Relaxed structures: NiIn5

In NiIn5, one In atom in 20 (10-fold site) was replaced by Ge or Pb. All runs used one cell of 24 atoms, in which the atoms and the lattice relaxed.

NiIn5 (I4/mcm), relaxed in r2SCAN+SOC:
{"group": "I4/mcm", "cell": {"a": 7.001, "c": 10.831}, "sites": [["In", "4c", 0, 0, 0], ["In", "16l", 0.1538, 0.3462, 0.3561], ["Ni", "4a", 0, 0, 0.25]]}

Ge substituting for In (10-fold site) in NiIn5 (I4/mcm), 1 in 20, relaxed in r2SCAN:
{"group": "P4/m", "cell": {"a": 6.989, "c": 10.772}, "sites": [["Ge", "1a", 0, 0, 0], ["In", "1b", 0, 0, 0.5], ["In", "1c", 0.5, 0.5, 0], ["In", "1d", 0.5, 0.5, 0.5], ["In", "8l", 0.1518, 0.6583, 0.1409], ["In", "8l", 0.1534, 0.3461, 0.3544], ["Ni", "2g", 0, 0, 0.2333], ["Ni", "2h", 0.5, 0.5, 0.2496]]}

Ge substituting for In (10-fold site) in NiIn5 (I4/mcm), 1 in 20, relaxed in PBEsol:
{"group": "P4/m", "cell": {"a": 6.914, "c": 10.751}, "sites": [["Ge", "1a", 0, 0, 0], ["In", "1b", 0, 0, 0.5], ["In", "1c", 0.5, 0.5, 0], ["In", "1d", 0.5, 0.5, 0.5], ["In", "8l", 0.152, 0.6588, 0.1405], ["In", "8l", 0.1537, 0.3459, 0.3551], ["Ni", "2g", 0, 0, 0.2369], ["Ni", "2h", 0.5, 0.5, 0.2492]]}

Pb substituting for In (10-fold site) in NiIn5 (I4/mcm), 1 in 20, relaxed in r2SCAN:
{"group": "P4/m", "cell": {"a": 7.041, "c": 10.896}, "sites": [["In", "1b", 0, 0, 0.5], ["In", "1c", 0.5, 0.5, 0], ["In", "1d", 0.5, 0.5, 0.5], ["In", "8l", 0.1533, 0.344, 0.3569], ["In", "8l", 0.1575, 0.6472, 0.1469], ["Ni", "2g", 0, 0, 0.257], ["Ni", "2h", 0.5, 0.5, 0.2507], ["Pb", "1a", 0, 0, 0]]}

Pb substituting for In (10-fold site) in NiIn5 (I4/mcm), 1 in 20, relaxed in PBEsol:
{"group": "P4/m", "cell": {"a": 6.966, "c": 10.882}, "sites": [["In", "1b", 0, 0, 0.5], ["In", "1c", 0.5, 0.5, 0], ["In", "1d", 0.5, 0.5, 0.5], ["In", "8l", 0.1538, 0.3442, 0.3575], ["In", "8l", 0.1577, 0.648, 0.1464], ["Ni", "2g", 0, 0, 0.2568], ["Ni", "2h", 0.5, 0.5, 0.2508], ["Pb", "1a", 0, 0, 0]]}

Pb substituting for In (10-fold site) in NiIn5 (I4/mcm), 1 in 20, relaxed in r2SCAN+SOC:
{"group": "P4/m", "cell": {"a": 7.037, "c": 10.887}, "sites": [["In", "1b", 0, 0, 0.5], ["In", "1c", 0.5, 0.5, 0], ["In", "1d", 0.5, 0.5, 0.5], ["In", "8l", 0.1532, 0.344, 0.357], ["In", "8l", 0.1574, 0.6472, 0.1468], ["Ni", "2g", 0, 0, 0.2566], ["Ni", "2h", 0.5, 0.5, 0.2508], ["Pb", "1a", 0, 0, 0]]}
